Relaxed structures: Cu3Nb on amorphous SiO2

The learned potential PET-MAD made the oxide and the electrode by melting and quenching. DFT then relaxed the atoms toward forces of 0.1 eV/Å.

A periodic stack of oxide and electrode (Cu68Nb23O68Si34), relaxed in r2SCAN:
193
Lattice="10.5 0 0 0 10.5 0 0 0 27.0181" pbc="T T T"
Si 0.445 5.692 0.237
O 1.08 1.411 0.418
Si 0.136 2.746 0.604
O 7.025 9.422 0.661
O 4.373 7.727 0.771
O 0.662 4.234 0.923
O 0.604 9.341 0.942
Si 5.313 4.763 1.438
O 0.023 6.785 1.35
O 6.569 5.858 1.578
O 3.841 5.399 1.691
O 9.546 2.446 1.768
Si 0.72 8.103 2.002
Si 3.718 6.997 2.064
Si 7.142 9.725 2.223
O 2.245 7.627 2.298
O 5.925 0.285 2.474
O 8.652 10.258 2.51
O 5.89 3.929 2.747
O 8.557 4.552 3.001
Si 7.051 5.11 2.981
Si 9.252 3.11 3.225
O 6.916 8.447 3.193
O 4.573 7.164 3.41
O 10.467 8.586 3.365
Si 9.699 9.983 3.738
O 0.375 0.613 3.927
Si 5.316 0.416 3.961
O 8.273 2.195 4.113
O 0.149 3.216 4.061
O 4.069 1.443 4.185
O 6.817 6.09 4.23
Si 5.98 7.516 4.151
O 4.713 9.484 4.461
O 6.517 0.751 4.949
Si 0.469 1.889 4.962
O 8.784 10.116 5.086
Si 8.111 1.143 5.385
O 1.935 2.077 5.634
Si 3.37 1.329 5.658
O 5.813 7.871 5.747
O 9.778 1.691 6.075
Si 4.458 9.11 6.105
O 3.173 10.316 6.179
O 4.535 2.002 6.693
O 7.419 1.575 6.888
O 5.528 10.045 7.092
Cu 6.899 7.452 7.337
Si 5.856 1.158 7.377
Cu 3.361 7.592 7.611
Cu 7.334 4.992 7.728
Cu 10.167 1.355 8.043
Cu 4.009 3.423 8.229
Cu 2.38 5.327 8.271
Cu 9.832 9.318 8.256
Cu 10.322 4.804 8.448
Cu 0.749 7.131 8.354
Cu 8.018 2.535 8.634
Cu 8.782 6.784 8.736
Cu 1.91 9.351 8.745
Cu 1.721 3.092 9.061
Nb 4.835 9.128 9.053
Cu 3.364 1.097 9.183
Nb 5.561 6.286 9.207
Cu 6.105 1.064 9.607
Cu 6.025 3.585 9.608
Cu 7.354 8.499 9.743
Cu 8.203 4.591 9.87
Cu 9.963 2.974 10.023
Nb 2.802 7.255 10.235
Nb 0.9 0.771 10.252
Nb 8.762 0.295 10.385
Nb 3.567 4.644 10.488
Nb 10.305 8.359 10.489
Cu 0.557 5.537 10.618
Cu 7.924 6.465 11.184
Nb 3.078 9.854 11.221
Nb 4.484 2.134 11.369
Cu 7.383 2.332 11.46
Cu 1.476 3.369 11.548
Nb 5.371 7.426 11.544
Cu 6.03 10.143 11.515
Cu 9.185 4.325 12.072
Nb 6.058 4.616 12.131
Cu 8.148 8.674 12.104
Cu 9.903 1.993 12.204
Cu 10.461 10.114 12.426
Cu 9.889 6.581 12.628
Cu 1.302 8.113 12.557
Nb 2.542 5.832 12.734
Cu 1.869 1.298 12.768
Cu 3.537 8.31 13.329
Nb 8.004 0.309 13.466
Nb 3.606 3.339 13.457
Cu 7.211 6.935 13.514
Cu 4.079 0.442 13.623
Cu 5.925 2.026 13.583
Cu 5.75 9.052 13.678
Nb 8.271 2.848 14.12
Nb 0.706 3.742 14.128
Cu 4.82 6.241 14.085
Cu 1.774 9.758 14.344
Cu 10.471 1.121 14.432
Nb 9.823 8.651 14.55
Cu 6.001 4.182 14.805
Nb 8.798 5.298 14.841
Nb 0.892 6.578 14.832
Cu 2.366 1.694 15.142
Cu 7.402 8.577 15.309
Cu 6.004 0.244 15.442
Nb 2.866 4.703 15.588
Cu 3.181 7.568 15.551
Cu 4.615 2.304 15.834
Cu 6.54 6.292 15.855
Cu 3.568 10.141 15.925
Nb 8.684 0.231 16.141
Cu 9.63 2.74 16.284
Cu 7.032 2.383 16.438
Cu 5.304 8.408 16.375
Cu 0.898 0.394 16.527
Cu 0.192 4.862 16.74
Cu 1.011 8.529 16.728
Nb 9.091 7.06 16.848
Cu 1.398 2.846 17.055
Cu 5.588 4.372 17.172
Cu 4.321 6.353 17.337
Cu 1.911 6.404 17.465
Nb 8.108 4.464 17.559
Cu 3.15 1.296 17.654
Cu 3.273 8.599 17.808
Cu 7.282 8.971 17.762
Cu 5.193 10.362 17.812
Cu 3.378 3.895 17.998
Cu 9.692 9.427 18.127
Cu 9.975 1.371 18.248
Cu 5.346 2.223 18.216
Cu 6.607 6.636 18.165
Cu 7.467 0.835 18.35
Cu 1.526 10.087 18.64
O 8.566 4.125 19.696
O 0.484 2.565 20.139
O 0.496 5.353 20.131
Si 10.155 3.968 20.326
O 1.707 0.148 21.135
O 1.732 7.795 21.222
Si 7.959 4.346 21.309
Si 0.792 1.524 21.41
Si 1.173 6.234 21.383
O 7.869 5.937 21.508
O 8.857 8.337 21.489
O 9.811 0.797 21.59
O 6.649 3.583 21.835
O 9.433 3.832 21.829
O 2.314 5.172 21.864
Si 1.601 9.239 22.041
Si 9.284 9.809 22.12
Si 8.896 6.92 22.319
O 10.423 6.38 22.38
O 1.57 2.57 22.462
O 4.096 3.323 22.685
Si 2.562 3.874 22.84
O 0.168 9.317 22.833
O 7.871 10.136 22.795
Si 5.659 3.045 23.057
O 6.003 1.465 23.287
O 2.635 9.415 23.267
Si 7.275 0.646 23.885
O 8.445 6.807 23.859
O 8.491 1.666 24.258
O 2.326 4.589 24.306
O 5.994 3.802 24.427
O 1.77 7.342 24.494
Si 2.195 8.919 24.766
Si 2.484 6 25.133
O 6.988 10.274 25.211
O 4.043 6.375 25.384
Si 8.551 6.479 25.451
O 1.116 9.909 25.485
O 5.957 8.001 25.708
O 3.5 8.944 25.699
Si 8.787 1.879 25.838
O 7.449 5.355 25.845
Si 6.605 3.976 25.919
O 9.932 5.832 25.996
O 9.971 2.924 26.136
O 8.446 7.983 26.072
Si 4.465 7.737 26.184
Si 7.157 8.964 26.171
O 7.436 2.636 26.367
O 9.374 0.461 26.475
O 1.907 5.947 26.631
Si 0.432 0.006 26.853
O 5.396 4.079 26.998

A periodic stack of oxide and electrode (Cu68Nb23O68Si34), relaxed in r2SCAN:
193
Lattice="10.5 0 0 0 10.5 0 0 0 25.1707" pbc="T T T"
Si 6.807 4.877 0.424
O 9.213 2.68 0.483
Si 4.055 5.972 0.482
O 5.622 9.64 0.658
O 3.253 4.575 0.783
O 8.196 9.828 0.799
Si 4.341 0.148 0.853
O 5.569 5.737 0.947
Si 0.544 7.095 0.955
O 9.426 7.118 1.04
O 0.924 5.527 1.114
O 1.192 2.819 1.231
O 3.031 9.786 1.241
O 3.516 7.195 1.357
Si 1.855 4.289 1.539
O 7.937 4.874 1.596
Si 10.2 2.312 1.7
O 10.029 0.72 2.11
O 4.521 1.234 2.067
Si 8.632 6.227 2.138
O 1.245 8.03 2.11
Si 2.824 8.436 2.084
Si 8.54 0.002 2.229
O 7.601 1.287 2.552
O 7.415 7.113 2.721
O 9.785 3.237 2.961
O 2.025 4.254 3.161
O 9.741 5.989 3.276
O 5.931 3.106 3.394
Si 4.762 1.925 3.506
O 3.577 8.736 3.519
O 8.214 9.473 3.472
Si 7.093 2.027 3.886
O 3.79 6.214 3.869
Si 7.529 8.075 3.998
O 3.384 2.289 4.264
Si 4.384 7.661 4.446
O 5.84 1.046 4.492
Si 2.201 3.377 4.506
Si 9.748 3.239 4.573
O 5.966 8.055 4.57
O 8.333 2.418 4.865
Si 9.924 6.236 4.888
O 1.075 6.535 4.947
O 0.773 2.713 4.966
O 8.66 7.396 5.024
Si 2.643 6.115 5.08
O 9.571 4.668 5.346
O 2.681 4.541 5.583
O 3.504 7.343 5.868
Cu 5.993 0.54 6.501
Cu 9.218 7.534 7.055
Cu 7.74 9.569 7.171
Cu 3.591 4.397 7.59
Cu 9.506 5.231 7.657
Cu 1.661 10.491 7.809
Cu 8.82 1.208 7.86
Cu 1.21 7.631 7.856
Cu 4.085 0.552 8.013
Cu 4.263 6.778 8.046
Cu 0.113 2.879 8.083
Cu 5.544 9.06 8.07
Cu 7.058 7.085 8.243
Cu 9.87 9.539 8.285
Cu 5.881 4.949 8.463
Cu 2.489 2.452 8.557
Cu 5.037 2.688 8.63
Cu 6.55 0.742 8.812
Cu 1.474 4.976 8.778
Cu 3.282 8.847 8.855
Cu 7.517 3.08 9.007
Cu 0.315 0.965 9.54
Nb 9.799 7.072 9.497
Cu 7.615 9.061 9.454
Cu 9.941 4.283 9.835
Cu 7.802 5.368 9.759
Cu 1.115 9.076 9.845
Cu 2.659 0.462 9.984
Cu 2.402 6.896 10.003
Nb 3.946 4.792 10.152
Cu 8.509 1.163 10.292
Cu 4.911 10.194 10.283
Nb 5.251 7.472 10.389
Cu 9.502 9.476 10.871
Cu 2.453 2.595 10.976
Nb 6.05 2.153 11.154
Cu 7.82 7.387 11.239
Cu 0.045 2.432 11.381
Cu 8.315 3.451 11.361
Cu 2.976 8.944 11.406
Nb 1.473 4.869 11.701
Nb 6.201 5.191 11.837
Cu 9.428 5.665 11.811
Cu 0.783 7.584 11.784
Nb 7.007 9.886 11.816
Cu 3.735 0.977 12.165
Nb 0.996 0.019 12.26
Nb 3.525 6.68 12.632
Nb 3.954 3.649 12.923
Cu 4.701 9.422 12.868
Nb 8.698 1.145 12.978
Cu 6.262 7.573 13.184
Nb 9.326 8.47 13.264
Cu 1.521 2.374 13.367
Cu 9.774 3.65 13.381
Cu 5.79 1.096 13.645
Nb 7.047 3.606 13.668
Cu 8.126 6.067 13.763
Nb 0.641 5.859 13.891
Cu 1.799 8.471 13.881
Nb 3.113 0.449 14.681
Nb 5.154 5.473 14.682
Nb 7.477 9.611 14.857
Nb 10.483 10.402 14.945
Cu 2.579 3.699 15.171
Nb 4.498 8.38 15.153
Cu 5.089 2.819 15.307
Nb 7.878 1.98 15.427
Cu 0.239 2.724 15.419
Cu 2.729 6.251 15.417
Cu 8.934 4.553 15.486
Nb 9.825 7.373 15.769
Nb 6.99 6.96 15.897
Cu 5.561 0.483 16.043
Cu 6.678 4.309 16.526
Cu 0.539 5.061 16.5
Nb 1.765 8.446 16.471
Cu 1.636 0.624 16.944
Cu 3.681 1.9 16.929
Cu 4.023 4.503 16.957
Cu 7.895 0.114 17.235
Cu 3.775 9.891 17.214
Cu 9.922 1.545 17.299
Cu 4.345 7.039 17.282
Cu 1.705 3.154 17.383
Cu 6.028 8.91 17.415
Cu 10.181 9.599 17.487
Cu 8.679 5.7 17.592
Cu 8.265 8.184 17.822
Cu 2.213 5.989 17.862
Cu 0.092 7.205 18.212
O 7.385 0.468 18.995
O 9.633 1.672 19.641
Si 7.123 8.258 19.834
O 2.006 1.716 19.866
O 6.617 6.693 19.97
Si 8.061 1.312 20.126
O 4.688 2.286 20.16
O 7.302 2.73 20.401
O 1.729 5.517 20.404
Si 0.488 1.811 20.51
Si 3.294 1.923 20.883
O 6.143 9.224 20.864
Si 5.854 3.023 21.039
O 8.356 8.444 21.029
O 5.583 4.609 21.101
O 0.376 3.289 21.214
Si 6.521 5.897 21.36
O 0.491 0.567 21.521
Si 1.637 4.254 21.521
O 8.028 0.529 21.582
O 3.444 7.115 21.639
O 2.891 3.261 21.728
Si 1.941 6.578 21.675
O 3.547 0.674 21.873
O 7.978 5.365 21.864
Si 7.435 9.53 21.856
O 0.968 7.816 22.005
O 5.886 6.903 22.477
O 5.696 2.458 22.572
O 1.651 5.34 22.745
Si 4.418 7.415 22.897
Si 0.466 0.322 23.1
O 8.118 2.717 23.28
Si 8.694 5.579 23.297
O 9.353 7.024 23.308
O 4.21 8.986 23.281
Si 3.457 10.427 23.299
Si 0.072 8.029 23.355
O 10.006 9.555 23.416
O 7.165 9.313 23.473
O 1.887 10.298 23.634
O 0.083 1.757 23.739
O 9.816 4.456 23.727
Si 6.647 2.43 23.868
Si 9.495 2.903 24.075
O 3.962 6.453 24.121
O 7.507 5.63 24.372
O 4.05 0.794 24.557
O 6.744 1.056 24.649
O 0.962 7.69 24.679
Si 6.953 10.004 24.927
O 6.247 3.474 25.041

A periodic stack of oxide and electrode (Cu68Nb23O68Si34), relaxed in r2SCAN:
193
Lattice="10.5 0 0 0 10.5 0 0 0 27.1513" pbc="T T T"
O 5.342 5.18 0.07
Si 3.252 8.273 0.299
Si 5.111 3.658 0.576
O 9.215 3.791 0.725
Si 0.069 4.688 0.803
Si 5.735 6.574 0.812
O 6.579 3.044 0.853
O 1.422 3.833 1.072
O 4.35 7.371 1.079
O 7.158 9.877 1.078
O 2.834 9.474 1.285
Si 8.023 3.094 1.581
O 2.389 1.524 1.767
O 4.043 3.656 1.808
O 8.479 1.576 1.856
Si 2.514 3.114 2.021
O 10.361 5.742 2.013
O 6.586 6.181 2.141
Si 7.945 0.112 2.265
Si 2.538 0.058 2.43
O 9.204 9.679 2.615
O 7.77 3.91 2.96
O 1.21 10.123 3.222
Si 7.251 5.384 3.392
O 3.723 0.165 3.532
O 6.965 0.276 3.535
Si 10.171 6.242 3.535
O 2.178 3.453 3.564
O 0.15 7.768 3.65
Si 10.383 9.338 3.651
O 8.591 6.136 3.942
O 4.763 7.522 4.142
O 6.065 5.217 4.506
O 0.691 5.433 4.5
O 10.462 1.841 4.707
Si 1.972 4.499 4.778
O 3.375 5.289 4.996
Si 4.777 6.087 4.967
Si 6.691 0.26 5.122
Si 3.819 0.372 5.136
O 9.918 9.798 5.146
O 5.287 1.044 5.423
Si 5.059 8.348 5.555
O 6.444 9.202 5.572
Si 9.605 0.795 5.676
O 2.53 1.181 5.67
O 8.002 0.936 5.847
O 3.847 9.393 5.835
Si 1.16 2.024 5.858
O 1.585 3.564 6.063
O 5.037 6.915 6.397
O 0.123 1.239 6.941
Cu 1.527 9.883 8.234
Cu 9.978 8.71 8.671
Cu 3.616 8.916 8.661
Cu 4.099 6.3 8.898
Cu 10.178 0.754 9.085
Cu 3.413 0.887 9.073
Cu 5.894 8.294 9.09
Cu 8.092 2.131 9.42
Cu 1.786 7.431 9.398
Cu 10.195 6.193 9.481
Cu 8.1 7.426 9.532
Cu 5.915 4.086 10.046
Cu 1.738 4.926 10.009
Cu 8.216 4.906 10.035
Cu 3.655 3.192 10.064
Nb 7.787 10.087 10.149
Cu 5.787 1.722 10.183
Cu 10.084 3.212 10.266
Cu 1.583 1.988 10.389
Cu 4.963 10.024 10.419
Cu 6.109 6.453 10.504
Cu 3.972 7.767 10.732
Nb 1.924 9.825 10.704
Cu 3.976 5.312 11.14
Nb 10.129 8.311 11.122
Nb 9.592 0.726 11.573
Cu 3.704 1.262 11.556
Cu 7.771 2.903 11.565
Nb 10.199 5.184 11.895
Cu 8.186 6.939 11.947
Cu 6.244 8.56 11.881
Cu 2.178 3.78 12.129
Cu 6.909 4.999 12.152
Nb 1.863 6.843 12.248
Nb 6.535 0.657 12.498
Nb 4.984 3.26 12.491
Nb 3.57 9.383 12.729
Cu 4.862 6.857 12.869
Nb 1.33 1.4 13.037
Cu 8.322 9.273 13.032
Cu 9.663 2.985 13.13
Nb 0.54 9.517 13.539
Cu 3.5 5.028 13.758
Cu 7.243 2.973 13.939
Cu 4.361 1.145 13.965
Cu 8.482 5.102 14.08
Nb 9.992 7.247 14.145
Cu 7.163 7.29 14.054
Cu 8.904 0.954 14.203
Cu 6.033 5.083 14.27
Nb 0.831 4.723 14.433
Nb 2.595 7.496 14.59
Nb 5.473 9.243 14.692
Cu 2.645 2.728 14.791
Cu 2.672 10.246 15.09
Cu 4.989 3.206 15.203
Cu 4.915 6.702 15.341
Cu 6.67 1.166 15.383
Cu 9.138 3.139 15.567
Nb 8.573 9.37 15.739
Nb 0.577 1.312 15.836
Cu 0.825 8.941 16.111
Nb 3.043 4.962 16.291
Cu 9.202 5.611 16.335
Cu 0.992 6.557 16.52
Nb 4.262 1.114 16.599
Nb 6.909 4.303 16.628
Nb 7.079 7.463 16.638
Nb 3.68 8.49 16.888
Cu 8.619 1.17 17.029
Cu 0.468 4.115 17.092
Cu 6.196 10.036 17.161
Cu 2.329 2.664 17.392
Cu 2.108 0.168 17.661
Cu 9.627 7.657 17.703
Cu 4.598 3.432 17.784
Cu 6.483 1.913 17.903
Nb 5.157 6.11 17.865
Cu 10.283 10.051 17.94
Cu 8.728 3.405 18.14
Cu 0.24 1.905 18.356
Cu 1.534 8.307 18.422
Cu 8.06 9.435 18.405
Cu 2.245 5.864 18.507
Cu 7.948 5.833 18.582
Cu 4.234 10.134 18.804
Cu 5.896 8.386 18.931
Cu 6.455 4.035 19.275
O 9.341 6.805 19.546
Cu 3.676 7.574 19.548
Cu 4.07 4.847 19.767
Cu 5.932 6.37 20.267
Si 0.808 8.863 20.458
O 0.821 2.192 20.632
O 0.229 4.882 20.746
Si 10.02 6.363 20.908
O 9.81 9.502 20.913
O 1.833 10.072 21.098
Si 0.06 3.44 21.418
O 0.667 7.441 21.368
O 9.014 3.022 21.476
Si 1.42 1.016 21.667
O 6.455 2.836 21.923
O 8.089 0.561 22.001
O 8.876 6.195 22.087
Si 7.917 2.129 22.234
Si 9.448 10.22 22.304
O 2.626 1.838 22.401
O 3.531 7.15 22.425
O 6.373 7.19 22.415
O 0.17 0.733 22.695
O 3.118 4.53 22.824
O 0.707 3.518 22.924
Si 7.641 6.346 23.087
Si 2.261 3.198 23.236
Si 4.96 7.512 23.184
Si 6.51 3.439 23.478
O 6.971 4.962 23.542
Si 3.224 5.967 23.567
O 9.2 9.265 23.566
O 4.982 9.021 23.723
O 7.808 2.493 23.847
O 5.177 3.149 24.288
O 4.649 6.349 24.329
O 8.123 7.091 24.438
O 2.026 6.083 24.632
O 2.626 2.867 24.777
Si 9.166 8.272 24.822
O 4.184 0.741 24.891
Si 4.787 9.777 25.141
Si 4.105 2.319 25.161
O 0.133 7.717 25.157
Si 1.118 6.654 25.85
O 6.222 9.899 25.846
O 3.81 8.905 26.075
O 8.638 9.003 26.169
O 0.269 5.465 26.551
O 4.396 2.667 26.688
Si 7.176 9.065 26.841
O 1.993 7.353 27.024
O 6.655 7.546 27.061

A periodic stack of oxide and electrode (Cu68Nb23O68Si34), relaxed in r2SCAN:
193
Lattice="10.5 0 0 0 10.5 0 0 0 27.7953" pbc="T T T"
O 8.961 8.111 0.475
Si 10.361 7.298 0.695
Si 7.488 8.565 0.948
O 3.814 10.369 1.019
Si 6.428 0.985 1.43
O 0.773 8.41 1.389
O 7.275 10.106 1.538
O 0.048 5.967 1.645
O 7.038 2.426 1.977
O 7.209 7.444 2.052
O 1.687 0.093 2.23
O 4.788 4.056 2.345
O 2.668 5.773 2.282
Si 3.295 0.387 2.51
O 5.133 1.267 2.529
Si 0.722 9.409 2.632
Si 1.125 5.381 2.732
Si 5.696 2.83 2.886
O 1.091 3.762 2.88
Si 4.042 5.351 3.048
O 9.755 10.003 3.096
O 2.878 1.842 3.229
O 5.14 6.524 3.215
Si 6.649 7.048 3.477
O 3.822 9.748 3.583
Si 1.52 2.521 3.849
O 1.285 8.631 3.935
O 0.135 1.712 4.151
O 0.741 5.953 4.201
O 7.583 5.955 4.256
O 5.964 3.115 4.437
O 6.768 8.391 4.383
Si 9.674 0.432 4.453
O 3.573 5.016 4.542
O 8.119 0.814 4.851
Si 4.11 9.743 5.177
O 5.251 0.432 5.298
O 2.07 2.986 5.316
Si 1.193 9.06 5.49
O 10.416 10.073 5.644
Si 6.791 0.669 5.839
Si 2.969 4.232 5.809
Si 0.615 6.111 5.806
Si 7.915 5.816 5.859
O 2.615 9.797 5.878
Si 5.929 3.411 6.048
Si 6.473 8.406 5.99
O 4.834 8.484 5.969
O 9.529 5.727 6.148
O 0.893 7.66 6.272
O 7.036 4.551 6.378
O 4.388 3.749 6.538
O 1.832 5.222 6.497
O 7.228 7.115 6.605
O 7.084 9.773 6.649
O 6.579 2.046 6.688
Cu 1.698 0.956 8.645
Cu 0.078 2.851 8.608
Cu 0.711 8.921 8.845
Cu 4.491 10.317 8.835
Cu 9.851 0.391 9.072
Cu 7.079 10.4 9.196
Cu 5.639 1.884 9.256
Cu 8.894 8.662 9.481
Cu 7.004 4.051 9.615
Cu 7.968 6.287 9.626
Cu 10.34 6.688 9.739
Cu 8.523 2.225 9.81
Cu 1.404 4.517 9.866
Cu 5.605 6.017 10.045
Cu 2.083 7.311 10.017
Cu 4.333 8.127 10.128
Cu 2.577 9.817 10.117
Cu 3.369 1.791 10.278
Cu 9.483 4.471 10.537
Cu 6.748 8.29 10.453
Cu 4.833 3.788 10.735
Nb 0.576 1.877 10.845
Nb 8.435 0.083 11.344
Cu 6.632 2.186 11.325
Cu 3.505 5.853 11.279
Nb 5.186 10.391 11.293
Nb 0.371 9.12 11.528
Cu 2.621 3.652 11.836
Nb 8.87 7.344 11.915
Nb 7.179 5.14 11.973
Nb 0.938 5.901 11.987
Cu 2.522 0.454 12.195
Cu 5.405 7.144 12.216
Cu 8.655 2.873 12.305
Nb 2.852 8.259 12.414
Cu 4.557 2.116 12.582
Cu 6.79 8.938 12.834
Cu 0.349 3.522 12.868
Cu 10.172 1.181 13.138
Cu 4.784 4.737 13.064
Cu 7.081 0.829 13.461
Cu 9.223 5.274 13.639
Cu 9.133 9.411 13.629
Cu 6.539 3.098 13.651
Cu 2.807 5.951 13.855
Nb 2.425 2.251 13.992
Nb 4.471 10.194 14.051
Nb 0.378 7.325 14.296
Cu 7.979 7.299 14.445
Nb 1.179 10.096 14.394
Nb 5.242 7.404 14.819
Cu 8.923 3.245 14.861
Cu 0.8 4.574 14.934
Cu 4.769 2.118 15.142
Cu 2.752 8.205 15.099
Cu 7.06 9.594 15.127
Cu 9.053 0.719 15.223
Nb 6.724 5.113 15.195
Cu 4.184 4.59 15.393
Cu 0.486 2.134 15.597
Cu 7.06 1.949 15.916
Cu 9.396 8.776 16.001
Nb 2.943 0.252 16.254
Cu 2.584 3.098 16.441
Nb 9.55 6.083 16.393
Nb 2.257 5.958 16.578
Nb 5.526 0.011 17.003
Cu 0.298 0.092 16.999
Nb 6.981 7.736 17.032
Cu 4.037 8.123 17.053
Cu 9.298 2.042 17.345
Nb 7.849 4.191 17.311
Cu 8.137 10.411 17.265
Cu 0.472 3.865 17.4
Nb 1.19 8.163 17.411
Nb 5.034 3.132 17.556
Nb 5.335 5.746 17.616
Cu 2.858 1.785 18.509
Cu 9.265 8.401 18.452
Cu 7.146 1.83 18.566
Cu 2.84 4.362 18.582
Cu 0.38 5.986 18.696
Cu 3.034 9.77 18.657
Cu 2.983 6.848 18.924
Cu 8.208 6.113 18.991
Cu 5.179 8.517 19.055
Cu 9.349 3.8 19.232
Cu 4.957 0.706 19.34
Cu 7.08 9.906 19.307
Cu 6.608 4.153 19.562
Cu 4.436 2.997 19.99
Si 1.274 8.352 20.226
O 8.678 9.295 20.236
O 1.374 9.982 20.698
O 2.699 7.818 21.049
O 8.028 6.891 21.103
O 0.081 7.811 21.307
Si 9.012 8.243 21.375
O 5.372 7.451 21.581
O 3.708 5.504 21.678
O 6.275 4.936 21.762
Si 6.692 6.527 21.938
O 2.005 1.7 21.955
Si 3.788 7.108 21.957
Si 1.514 0.154 22.137
O 4.268 3.066 22.236
Si 4.812 4.585 22.42
Si 2.834 2.655 22.948
O 8.575 8.689 22.901
O 0.219 0.027 23.175
O 2.47 9.856 23.248
O 2.015 3.996 23.388
O 7.032 6.712 23.509
O 3.597 7.263 23.568
O 4.903 5.014 23.985
Si 7.874 7.94 24.15
O 3.216 1.895 24.315
Si 1.208 9.84 24.321
Si 4.11 6.242 24.731
O 0.44 5.609 24.796
Si 1.682 4.564 24.891
O 0.856 8.366 24.87
O 6.81 8.849 24.983
O 8.98 7.344 25.168
Si 0.047 7.065 25.435
O 1.394 0.424 25.535
O 2.893 5.482 25.483
Si 2.315 1.769 25.659
O 1.507 3.197 25.798
O 4.959 7.111 25.793
Si 5.695 8.523 26.124
O 4.606 9.725 26.304
O 3.344 1.543 26.873
O 0.352 6.913 27.012
Si 4.362 0.406 27.399
O 6.448 8.381 27.54
O 5.815 1.093 27.737
